Relaxed point defects in Mg7Al22O40 (Cm)

Each is one defect in a periodic cell, named by the atoms that it adds and removes. Nearby atoms may have rearranged, and its site needn't be the most stable one. Unless it was free, the lattice is the bulk crystal's, which may come from another functional.

One O vacancy (Al66Mg21O119, charge +2), loosely relaxed in r2SCAN:
206
Lattice="9.8203 0 0.0034 4.9101 8.517 0.0017 -3.3578 0 23.1524" pbc="T T T"
Mg 0.028 0.001 0.016
Mg 4.929 2.835 0.012
Mg 9.839 5.684 0.014
O 1.835 0.001 0.784
O 4.063 1.275 0.801
O 8.969 1.569 0.778
O 6.743 2.841 0.765
O 8.969 4.115 0.779
O 4.058 4.405 0.777
O 11.653 5.678 0.767
O 4.059 6.95 0.776
O 8.972 7.244 0.802
O 6.594 0.001 0.924
O 1.679 2.84 0.921
O 6.589 5.679 0.923
Al 7.411 1.425 1.845
Al 2.496 4.264 1.843
Al 7.406 4.255 1.845
Al 4.947 5.678 1.849
Al 12.321 7.093 1.847
Al 4.952 0.001 1.864
Al 2.497 1.416 1.855
Al 9.857 2.841 1.851
Al 7.407 7.103 1.857
O 8.217 2.842 2.843
O 3.307 5.677 2.842
O 3.309 0.001 2.861
O 8.055 0.001 3.007
O 5.866 1.266 3.01
O 0.943 1.576 3.008
O 3.132 2.841 3.009
O 10.765 4.105 3.008
O 5.855 4.414 3.007
O 8.042 5.678 3.011
O 5.854 6.943 3.01
O 10.776 7.253 3.011
Mg 0.045 0.001 3.602
Mg 4.949 2.837 3.581
Mg 9.859 5.682 3.582
Al 6.596 0.001 4.163
Al 1.67 2.839 4.162
Al 6.581 5.679 4.164
Mg 8.209 2.845 4.741
Mg 3.299 5.673 4.739
Mg 3.306 0.001 4.757
O 5.128 0.001 5.46
O 7.317 1.267 5.473
O 2.39 1.569 5.477
O 10.022 2.836 5.47
O 2.393 4.099 5.47
O 7.303 4.419 5.472
O 5.112 5.682 5.468
O 7.3 6.95 5.479
O 12.227 7.251 5.475
O 0.046 0 5.619
O 4.949 2.833 5.584
O 9.859 5.685 5.586
Al 8.208 0.001 6.524
Al 0.85 1.435 6.518
Al 5.761 1.41 6.498
Al 3.297 2.827 6.512
Al 5.753 4.267 6.498
Al 10.664 4.251 6.5
Al 8.208 5.691 6.514
Al 5.76 7.083 6.519
Al 10.671 7.108 6.499
O 6.586 0 7.608
O 9.066 1.338 7.635
O 4.167 1.499 7.608
O 1.656 2.831 7.617
O 6.488 2.843 7.63
O 4.159 4.156 7.589
O 9.069 4.362 7.591
O 6.567 5.687 7.619
O 11.398 5.675 7.632
O 9.077 7.02 7.61
O 4.156 7.18 7.634
O 1.582 0.001 7.691
Al 8.227 2.876 8.219
Al 3.317 5.642 8.217
Al 3.346 0.001 8.295
Al 0.122 0.001 8.938
Al 5.027 2.831 8.921
Al 9.937 5.688 8.923
Al 6.483 0.001 9.433
Al 1.582 2.843 9.458
Al 6.492 5.675 9.46
O 0.599 1.426 9.945
O 5.588 1.425 9.893
O 3.347 2.803 9.931
O 8.21 2.952 9.938
O 5.546 4.259 9.884
O 10.457 4.26 9.886
O 3.3 5.567 9.937
O 8.257 5.716 9.932
O 5.51 7.094 9.946
O 10.498 7.094 9.894
O 3.384 0.001 10.018
O 8.278 0.001 9.991
Al 8.831 1.626 10.915
Al 3.922 6.893 10.913
Al 4.061 1.396 11.104
Al 4.054 4.195 11.098
Al 8.964 4.324 11.099
Al 8.971 7.123 11.105
O 4.747 2.812 12.125
O 4.774 5.679 12.149
O 9.658 5.708 12.126
O 4.821 0.001 12.199
O 2.515 1.391 12.217
O 7.585 1.384 12.198
O 9.684 2.842 12.151
O 7.454 4.246 12.216
O 2.543 4.274 12.215
O 2.676 7.136 12.197
O 7.426 7.128 12.218
Al 6.61 0.002 12.747
Al 1.639 2.835 12.747
Al 6.549 5.684 12.749
Al 3.05 0.001 13.283
Al 8.036 2.841 13.277
Al 3.127 5.679 13.275
Al 4.743 2.826 13.874
Al 9.654 5.694 13.876
O 6.541 0.001 14.521
O 3.881 1.358 14.495
O -1.027 1.521 14.514
O 1.619 2.848 14.53
O 6.509 2.831 14.492
O 8.788 4.222 14.487
O 3.877 4.298 14.486
O 1.6 5.688 14.491
O 6.53 5.671 14.533
O 3.883 6.998 14.516
O 8.791 7.162 14.496
O 1.611 0.001 14.566
Al -0.186 0.001 15.021
Mg 4.843 0.001 15.622
Al 2.384 1.442 15.65
Al 7.258 1.435 15.633
Mg -0.092 2.894 15.622
Mg 4.818 5.625 15.624
Al 2.348 7.085 15.632
Al 2.353 4.221 15.653
Al 7.264 4.297 15.654
Al 7.294 7.077 15.651
O -1.633 0.001 16.502
O 0.814 1.441 16.637
O 5.725 7.077 16.639
O 3.125 0.002 16.706
O 3.023 2.812 16.722
O 8.004 2.865 16.693
O 3.093 5.655 16.691
O 7.932 5.707 16.724
O 5.85 1.279 16.762
O 0.881 4.129 16.756
O 5.792 4.39 16.757
O 10.759 7.24 16.764
Mg 4.872 2.828 17.419
Mg 9.782 5.692 17.42
Mg -0.007 0.001 17.632
Al 1.529 2.844 17.939
Al 6.44 5.676 17.941
Al 6.405 0.001 17.984
Al 3.13 0.001 18.518
Al 8.036 2.846 18.512
Al 3.126 5.673 18.51
O 4.863 0.001 19.11
O 7.211 1.346 19.062
O 2.244 1.467 19.055
O -0.041 2.822 19.078
O 2.274 4.202 19.08
O 7.183 4.318 19.082
O 4.869 5.697 19.08
O 7.155 7.053 19.057
O 2.3 7.174 19.06
O 4.942 2.83 19.323
O 9.853 5.689 19.324
O 0.02 0.001 19.445
Mg 3.226 2.842 20.314
Al 5.654 4.222 20.34
Al 0.744 4.297 20.339
Mg 8.136 5.678 20.316
Mg -1.693 0.001 20.373
Al 0.738 1.396 20.394
Al 5.641 1.453 20.355
Al 5.648 7.123 20.396
Al 10.552 7.067 20.357
O 6.378 0.001 21.22
O 1.483 2.848 21.214
O 6.393 5.672 21.216
O 6.369 2.834 21.435
O 1.459 5.685 21.433
O 1.467 0.001 21.48
O 4.189 1.54 21.507
O 4.2 4.143 21.5
O 9.11 4.376 21.501
O 9.099 6.978 21.508
O -0.715 1.311 21.552
O 4.195 7.207 21.553
Mg 3.272 0.001 22.134
Mg 8.165 2.854 22.13
Mg 3.255 5.666 22.129
Al -0.039 0.001 22.689
Al 4.865 2.843 22.658
Al 9.775 5.676 22.66

One O vacancy (Al66Mg21O119, charge +1, atomic moments summing to 0.4 μB), loosely relaxed in r2SCAN:
206
Lattice="9.8203 0 0.0034 4.9101 8.517 0.0017 -3.3578 0 23.1524" pbc="T T T"
Mg 0.026 0.001 -0.002
O 1.838 0.001 0.771
O 4.066 1.275 0.787
O 8.976 1.565 0.787
O 6.747 2.84 0.773
O 8.976 4.115 0.788
O 4.066 4.404 0.786
O 11.657 5.679 0.775
O 4.066 6.953 0.786
O 8.976 7.244 0.788
O 6.597 0.001 0.92
O 1.685 2.839 0.919
O 6.595 5.68 0.921
Al 4.954 0.001 1.849
Al 2.504 1.413 1.841
Al 7.415 1.426 1.842
Al 9.862 2.839 1.849
Al 2.503 4.265 1.84
Al 7.413 4.253 1.842
Al 4.952 5.679 1.848
Al 7.414 7.106 1.843
Al 12.325 7.092 1.844
O 3.314 0.001 2.853
O 8.223 2.84 2.852
O 3.313 5.678 2.85
O 8.055 0.001 3.009
O 5.866 1.265 3.009
O 0.952 1.574 3.008
O 3.139 2.839 3.008
O 10.773 4.102 3.011
O 5.863 4.416 3.009
O 8.049 5.68 3.009
O 5.863 6.944 3.01
O 10.776 7.254 3.01
Mg 0.048 0.001 3.595
Mg 4.957 2.839 3.58
Mg 9.867 5.679 3.582
Al 6.596 0.001 4.162
Al 1.679 2.837 4.161
Al 6.59 5.681 4.163
Mg 8.217 2.843 4.749
Mg 3.307 5.674 4.747
Mg 3.313 0.001 4.752
O 5.134 0.001 5.466
O 7.319 1.265 5.477
O 2.4 1.57 5.477
O 10.033 2.837 5.472
O 2.401 4.098 5.474
O 7.311 4.419 5.475
O 5.122 5.681 5.47
O 7.311 6.948 5.479
O 12.229 7.253 5.479
O 0.052 0 5.616
O 4.958 2.836 5.591
O 9.868 5.682 5.592
Al 8.215 0.001 6.529
Al 0.857 1.434 6.519
Al 5.767 1.411 6.509
Al 3.306 2.831 6.52
Al 5.762 4.268 6.509
Al 10.672 4.25 6.51
Al 8.216 5.687 6.521
Al 5.768 7.083 6.521
Al 10.677 7.107 6.51
O 6.59 0.001 7.615
O 9.076 1.336 7.634
O 4.171 1.5 7.613
O 1.665 2.834 7.618
O 6.499 2.843 7.645
O 4.164 4.165 7.6
O 9.074 4.354 7.601
O 6.576 5.684 7.62
O 11.409 5.676 7.647
O 9.082 7.019 7.614
O 4.166 7.183 7.632
O 1.588 0.001 7.684
Al 3.35 0.001 8.302
Al 8.241 2.864 8.255
Al 3.331 5.655 8.254
Al 5.033 2.833 8.937
Al 9.943 5.686 8.939
Al 0.132 0.001 8.952
Al 6.493 0.001 9.453
Al 1.591 2.844 9.466
Al 6.501 5.674 9.468
O 0.625 1.426 9.936
O 5.585 1.423 9.901
O 3.356 2.816 9.935
O 5.555 4.26 9.893
O 10.466 4.259 9.894
O 8.266 5.703 9.936
O 5.535 7.093 9.938
O 10.494 7.097 9.902
O 3.385 0.001 10.021
O 8.283 0.001 9.992
O 8.244 2.909 9.974
O 3.334 5.609 9.972
Al 8.88 1.57 10.989
Al 3.97 6.949 10.987
Al 4.055 1.401 11.118
Al 4.056 4.217 11.116
Al 8.966 4.302 11.117
Al 8.965 7.117 11.12
O 4.734 2.82 12.143
O 9.646 5.7 12.145
O 4.801 0.001 12.207
O 2.514 1.395 12.217
O 7.535 1.394 12.212
O 9.685 2.841 12.176
O 7.443 4.244 12.215
O 2.533 4.275 12.214
O 4.774 5.68 12.174
O 2.625 7.125 12.21
O 7.425 7.124 12.219
Al 6.569 0.001 12.759
Al 1.642 2.839 12.759
Al 6.552 5.681 12.76
Al 3.063 0.001 13.295
Al 7.995 2.852 13.295
Al 3.085 5.668 13.294
Al 4.73 2.834 13.905
Al 9.64 5.686 13.906
Al -0.179 0.002 13.986
O 1.588 0.001 14.528
O 6.527 0.001 14.53
O 3.857 1.358 14.497
O -1.047 1.493 14.506
O 1.608 2.844 14.535
O 6.498 2.831 14.502
O 8.776 4.198 14.493
O 3.866 4.322 14.491
O 1.588 5.689 14.5
O 6.518 5.676 14.536
O 3.863 7.027 14.507
O 8.767 7.162 14.499
Mg 4.816 0.001 15.636
Mg -0.092 2.848 15.646
Mg 4.818 5.672 15.648
Al 2.348 1.448 15.679
Al 7.253 1.399 15.678
Al 2.345 4.236 15.669
Al 7.255 4.284 15.671
Al 2.344 7.12 15.676
Al 7.258 7.072 15.681
O -1.867 0.001 16.71
O 3.098 0.001 16.701
O 3.043 2.843 16.712
O 8 2.843 16.699
O 3.09 5.677 16.698
O 7.953 5.677 16.714
O 5.784 1.301 16.754
O 0.875 1.541 16.756
O 0.878 4.146 16.755
O 5.788 4.373 16.756
O 5.785 6.979 16.758
O 10.694 7.219 16.756
Mg -0.047 0.002 17.436
Mg 4.861 2.839 17.433
Mg 9.771 5.681 17.435
Al 6.447 0.001 17.935
Al 1.534 2.842 17.935
Al 6.444 5.678 17.936
Al 3.126 0.001 18.52
Al 8.038 2.84 18.52
Al 3.128 5.679 18.519
O 4.869 0.001 19.106
O 7.185 1.367 19.086
O 2.277 1.478 19.086
O -0.043 2.843 19.107
O 2.276 4.205 19.085
O 7.185 4.315 19.087
O 4.868 5.676 19.109
O 7.187 7.041 19.088
O 2.274 7.153 19.085
O 0.026 0.001 19.338
O 4.936 2.839 19.337
O 9.846 5.68 19.339
Mg -1.685 0.001 20.319
Al 0.738 1.392 20.337
Al 5.648 1.449 20.34
Mg 3.225 2.841 20.322
Al 5.648 4.229 20.34
Al 0.738 4.29 20.338
Mg 8.135 5.678 20.324
Al 5.648 7.128 20.339
Al 10.558 7.07 20.341
O 6.39 0.001 21.216
O 1.478 2.84 21.214
O 6.388 5.679 21.215
O 1.459 0.001 21.446
O 6.369 2.839 21.448
O 1.459 5.68 21.446
O -0.712 1.304 21.516
O 4.197 1.538 21.517
O 4.198 4.142 21.518
O 9.108 4.376 21.519
O 9.107 6.981 21.519
O 4.197 7.215 21.517
Mg 3.261 0.001 22.113
Mg 8.171 2.841 22.115
Mg 3.26 5.679 22.114
Al -0.036 0.001 22.649
Al 4.873 2.84 22.652
Al 9.783 5.679 22.654
Mg 1.578 2.839 23.152
Mg 6.488 5.679 23.153

One interstitial O atom (Al66Mg21O121, charge -2), loosely relaxed in r2SCAN:
208
Lattice="9.8203 0 0.0034 4.9101 8.517 0.0017 -3.3578 0 23.1524" pbc="T T T"
Mg 0.028 0.005 0.016
Mg 4.949 2.845 0.023
Mg 9.848 5.685 0.02
O 1.843 0.014 0.77
O 4.066 1.28 0.776
O 8.99 1.578 0.787
O 6.771 2.845 0.765
O 8.99 4.112 0.788
O 4.066 4.411 0.775
O 11.663 5.676 0.773
O 4.067 6.947 0.766
O 8.977 7.26 0.768
O 6.606 0.008 0.896
O 1.689 2.845 0.93
O 6.606 5.682 0.895
Al 4.966 0.012 1.856
Al 2.513 1.426 1.877
Al 7.426 1.431 1.858
Al 9.879 2.845 1.894
Al 2.513 4.265 1.876
Al 7.426 4.26 1.858
Al 4.966 5.678 1.855
Al 7.419 7.106 1.85
Al 12.329 7.101 1.851
O 3.323 0.002 2.849
O 3.324 5.687 2.848
O 8.246 2.846 2.874
O 8.071 0.003 2.97
O 5.882 1.281 2.97
O 0.962 1.586 3.034
O 3.166 2.846 2.996
O 10.783 4.105 3.039
O 5.881 4.409 2.97
O 8.072 5.686 2.969
O 5.869 6.941 2.971
O 10.78 7.266 2.973
Mg 9.88 5.701 3.625
Mg 4.969 8.507 3.622
Mg 4.979 2.845 3.652
Al 6.614 0.023 4.177
Al 6.614 5.668 4.176
Al 1.741 2.845 4.254
Mg 8.334 2.846 4.824
Mg 3.32 5.701 4.783
Mg 8.231 8.506 4.786
O 5.154 0.078 5.398
O 7.381 1.268 5.43
O 7.383 4.426 5.43
O 5.151 5.616 5.4
O 7.271 6.933 5.409
O 12.184 7.275 5.414
O 2.443 1.568 5.45
O 2.443 4.123 5.453
O 5.029 2.848 5.592
O 10.14 2.846 5.633
O 9.852 5.743 5.588
O 4.94 8.465 5.585
Al 5.848 1.467 6.511
Al 5.85 4.228 6.511
Al 5.679 6.966 6.535
Al 10.586 7.245 6.538
Al 0.925 1.271 6.562
Al 10.744 4.418 6.565
Al 8.212 5.756 6.551
Al 13.121 8.458 6.552
Al 3.297 2.849 6.759
O 4.041 7.011 7.528
O 8.945 7.215 7.512
O 6.617 0.086 7.575
O 9.119 1.29 7.63
O 4.411 1.539 7.639
O 6.657 2.848 7.635
O 4.41 4.161 7.635
O 9.124 4.405 7.636
O 6.621 5.608 7.576
O 11.256 6.046 7.68
O 6.345 8.162 7.678
O 2.094 1.755 7.874
O 2.09 3.941 7.879
Al 3.165 0.222 8.265
Al 8.346 2.846 8.316
Al 3.168 5.469 8.27
Al 5.153 2.845 8.95
Al 9.973 5.684 8.993
Al 5.046 8.505 8.979
Al 1.678 2.84 9.329
Al 6.492 5.689 9.413
Al 11.399 8.515 9.413
O 0.624 1.453 9.931
O 10.45 4.228 9.946
O 8.256 5.705 9.925
O 5.54 7.071 9.934
O 10.448 7.132 9.934
O 13.161 8.497 9.927
O 3.365 0.05 10.006
O 5.634 1.425 9.953
O 3.43 2.842 9.976
O 8.264 2.845 10.04
O 5.634 4.263 9.953
O 3.362 5.639 10.01
Al 4.065 1.437 11.086
Al 8.96 1.428 11.095
Al 4.064 4.251 11.085
Al 8.958 4.258 11.1
Al 4.015 7.067 11.068
Al 8.924 7.139 11.068
O 9.613 5.701 12.133
O 4.704 8.505 12.131
O 4.749 0.012 12.228
O 2.525 1.418 12.237
O 7.434 1.431 12.241
O 4.741 2.844 12.166
O 9.66 2.844 12.25
O 2.526 4.27 12.238
O 7.433 4.257 12.242
O 4.749 5.676 12.228
O 2.504 7.082 12.225
O 7.415 7.124 12.225
Al 6.525 0.004 12.732
Al 1.62 2.845 12.727
Al 6.524 5.686 12.731
Al 3.053 0.011 13.251
Al 7.965 2.844 13.258
Al 3.053 5.679 13.252
Al -0.207 0.003 13.868
Al 4.71 2.845 13.896
Al 9.614 5.687 13.872
O 1.565 0.007 14.523
O 6.502 0.006 14.539
O 3.849 1.371 14.523
O -1.059 1.478 14.518
O 1.595 2.845 14.539
O 6.484 2.845 14.536
O 8.761 4.214 14.522
O 3.849 4.321 14.524
O 1.565 5.684 14.524
O 6.502 5.686 14.538
O 3.845 7.047 14.511
O 8.756 7.161 14.513
Mg 4.799 0.005 15.624
Al 7.241 1.402 15.65
Al 2.328 1.451 15.646
Mg -0.108 2.846 15.622
Al 2.328 4.24 15.646
Al 7.241 4.291 15.649
Mg 4.799 5.687 15.624
Al 2.327 7.128 15.643
Al 7.237 7.082 15.645
O -1.89 0.005 16.722
O 3.078 0.006 16.708
O 3.023 2.846 16.726
O 7.993 2.847 16.712
O 3.078 5.686 16.707
O 7.931 5.687 16.725
O 5.776 1.304 16.764
O 0.866 1.548 16.764
O 0.866 4.143 16.764
O 5.776 4.389 16.764
O 5.774 6.984 16.763
O 10.684 7.226 16.764
Mg -0.065 0.008 17.407
Mg 4.848 2.846 17.41
Mg 9.755 5.684 17.41
Al 6.438 0.006 17.919
Al 1.531 2.846 17.919
Al 6.439 5.686 17.919
Al 3.116 0.007 18.509
Al 8.029 2.846 18.513
Al 3.116 5.685 18.508
O 4.858 0.007 19.117
O 7.178 1.372 19.095
O 2.269 1.482 19.095
O -0.05 2.846 19.118
O 2.27 4.211 19.095
O 7.178 4.321 19.095
O 4.858 5.687 19.117
O 7.177 7.05 19.094
O 2.266 7.159 19.093
O 0.016 0.009 19.327
O 4.93 2.847 19.33
O 9.837 5.683 19.33
Mg -1.693 0.009 20.317
Al 0.731 1.401 20.333
Al 5.645 1.455 20.334
Mg 3.221 2.846 20.322
Al 5.645 4.238 20.334
Al 0.732 4.291 20.332
Mg 8.128 5.684 20.32
Al 5.641 7.134 20.333
Al 10.551 7.076 20.335
O 6.383 0.006 21.224
O 1.475 2.846 21.226
O 6.383 5.687 21.224
O 1.453 0.01 21.435
O 6.37 2.846 21.441
O 1.453 5.682 21.435
O -0.719 1.311 21.511
O 4.2 1.546 21.514
O 4.2 4.146 21.515
O 9.101 4.381 21.513
O 9.102 6.982 21.513
O 4.191 7.227 21.51
Mg 3.259 0.007 22.108
Mg 8.17 2.846 22.135
Mg 3.259 5.685 22.107
Al -0.039 0.012 22.661
Al 4.884 2.846 22.666
Al 9.781 5.679 22.663

One interstitial O atom (Al66Mg21O121, charge -1, atomic moments summing to 0.9 μB), loosely relaxed in r2SCAN:
208
Lattice="9.8203 0 0.0034 4.9101 8.517 0.0017 -3.3578 0 23.1524" pbc="T T T"
Mg 0.034 0.005 0.004
Mg 4.953 2.845 0.009
Mg 9.854 5.685 0.007
O 1.849 0.013 0.769
O 4.074 1.28 0.775
O 8.994 1.576 0.786
O 6.771 2.845 0.767
O 8.994 4.115 0.786
O 4.074 4.411 0.775
O 11.668 5.678 0.772
O 4.075 6.951 0.769
O 8.985 7.257 0.771
O 6.611 0.008 0.899
O 1.695 2.845 0.922
O 6.611 5.683 0.899
Al 4.972 0.011 1.848
Al 7.431 1.43 1.848
Al 7.431 4.26 1.848
Al 4.972 5.68 1.847
Al 7.427 7.107 1.841
Al 12.336 7.1 1.843
Al 2.52 1.424 1.857
Al 9.882 2.845 1.873
Al 2.519 4.267 1.857
O 3.33 0.005 2.846
O 3.33 5.685 2.845
O 8.249 2.845 2.865
O 8.074 0.003 2.98
O 5.888 1.276 2.982
O 0.969 1.585 3.028
O 3.171 2.846 2.993
O 10.789 4.106 3.031
O 5.888 4.416 2.981
O 8.074 5.687 2.979
O 5.879 6.942 2.981
O 10.789 7.266 2.983
Mg 4.987 2.846 3.62
Mg 9.885 5.699 3.601
Mg 4.974 8.509 3.599
Al 6.619 0.014 4.171
Al 1.738 2.846 4.208
Al 6.62 5.677 4.17
Mg 8.306 2.845 4.795
Mg 3.334 5.698 4.766
Mg 8.243 8.512 4.768
O 5.159 0.053 5.421
O 7.374 1.267 5.446
O 2.445 4.114 5.449
O 7.375 4.425 5.445
O 5.16 5.639 5.42
O 7.301 6.941 5.433
O 12.211 7.268 5.435
O 2.446 1.579 5.453
O 5.019 2.846 5.587
O 10.122 2.845 5.589
O 9.868 5.734 5.585
O 4.958 8.474 5.584
Al 0.89 1.312 6.514
Al 5.841 1.445 6.515
Al 5.843 4.247 6.514
Al 10.71 4.378 6.516
Al 8.221 5.734 6.549
Al 5.728 7.003 6.534
Al 10.639 7.204 6.535
Al 3.354 2.85 6.62
Al 13.131 8.474 6.551
O 6.615 0.055 7.591
O 9.114 1.301 7.625
O 4.345 1.524 7.61
O 6.613 2.846 7.641
O 4.349 4.174 7.609
O 9.115 4.388 7.624
O 6.617 5.635 7.591
O 4.108 7.075 7.562
O 9.019 7.134 7.563
O 11.341 5.942 7.675
O 6.428 8.261 7.676
O 1.987 1.864 7.872
O 1.992 3.812 7.863
Al 3.256 0.151 8.283
Al 8.32 2.845 8.319
Al 3.256 5.541 8.283
Al 5.116 2.846 8.957
Al 9.955 5.693 8.987
Al 5.044 8.514 8.986
Al 6.499 0 9.438
Al 1.629 2.845 9.445
Al 6.499 5.689 9.439
O 5.613 1.425 9.933
O 5.612 4.265 9.934
O 8.257 5.705 9.933
O 5.549 7.08 9.926
O 10.458 7.127 9.927
O 13.166 8.502 9.935
O 3.367 0.047 10.013
O 0.618 1.441 9.96
O 3.41 2.844 9.976
O 8.263 2.845 10.039
O 10.439 4.249 9.96
O 3.366 5.643 10.013
Al 4.062 1.434 11.109
Al 8.948 1.43 11.12
Al 4.061 4.257 11.109
Al 8.948 4.261 11.119
Al 4.024 7.074 11.092
Al 8.934 7.134 11.094
O 9.607 5.702 12.145
O 4.697 8.506 12.144
O 4.752 0.012 12.225
O 2.519 1.422 12.234
O 7.425 1.433 12.24
O 4.737 2.846 12.164
O 9.657 2.846 12.25
O 2.518 4.269 12.234
O 7.424 4.259 12.24
O 4.751 5.68 12.226
O 2.503 7.083 12.224
O 7.413 7.126 12.225
Al 6.526 0.003 12.747
Al 1.616 2.846 12.75
Al 6.525 5.69 12.747
Al 3.042 0.013 13.265
Al 7.953 2.846 13.274
Al 3.041 5.679 13.265
Al -0.211 0.004 13.886
Al 4.706 2.846 13.903
Al 9.609 5.688 13.889
O 1.559 0.008 14.523
O 6.498 0.005 14.542
O 3.842 1.37 14.517
O -1.069 1.481 14.515
O 1.589 2.846 14.546
O 6.476 2.846 14.534
O 8.752 4.211 14.518
O 3.841 4.323 14.517
O 1.558 5.683 14.523
O 6.497 5.688 14.542
O 3.837 7.044 14.509
O 8.748 7.165 14.511
Mg 4.793 0.007 15.629
Mg -0.115 2.846 15.629
Mg 4.793 5.686 15.629
Al 7.236 1.402 15.659
Al 2.325 1.45 15.656
Al 2.324 4.241 15.656
Al 7.236 4.29 15.658
Al 2.323 7.126 15.653
Al 7.233 7.083 15.655
O -1.892 0.005 16.719
O 3.073 0.007 16.707
O 3.02 2.846 16.724
O 7.986 2.846 16.712
O 3.073 5.686 16.707
O 7.928 5.687 16.723
O 5.769 1.304 16.763
O 0.86 1.548 16.763
O 0.86 4.144 16.763
O 5.769 4.388 16.762
O 5.768 6.984 16.762
O 10.678 7.225 16.763
Mg -0.069 0.008 17.413
Mg 4.844 2.846 17.416
Mg 9.751 5.684 17.416
Al 6.434 0.005 17.921
Al 1.526 2.846 17.922
Al 6.434 5.686 17.922
Al 3.114 0.007 18.512
Al 8.026 2.845 18.516
Al 3.115 5.685 18.512
O 4.856 0.006 19.115
O 7.176 1.37 19.091
O 2.267 1.482 19.09
O -0.052 2.846 19.116
O 2.267 4.21 19.091
O 7.176 4.321 19.091
O 4.856 5.686 19.115
O 7.175 7.049 19.09
O 2.264 7.159 19.088
O 0.016 0.008 19.327
O 4.929 2.846 19.331
O 9.837 5.683 19.33
Mg -1.693 0.007 20.314
Al 0.732 1.401 20.329
Al 5.644 1.454 20.331
Mg 3.22 2.846 20.319
Al 5.645 4.238 20.331
Al 0.732 4.291 20.329
Mg 8.128 5.683 20.317
Al 5.642 7.133 20.33
Al 10.552 7.076 20.332
O 6.383 0.005 21.219
O 1.475 2.846 21.219
O 6.384 5.686 21.218
O 1.456 0.009 21.434
O 6.37 2.846 21.44
O 1.455 5.683 21.435
O -0.717 1.309 21.511
O 4.199 1.546 21.514
O 4.199 4.145 21.515
O 9.103 4.382 21.513
O 9.103 6.982 21.513
O 4.193 7.226 21.511
Mg 3.26 0.007 22.103
Mg 8.171 2.845 22.121
Mg 3.26 5.685 22.103
Al -0.032 0.01 22.65
Al 4.885 2.845 22.656
Al 9.787 5.681 22.653
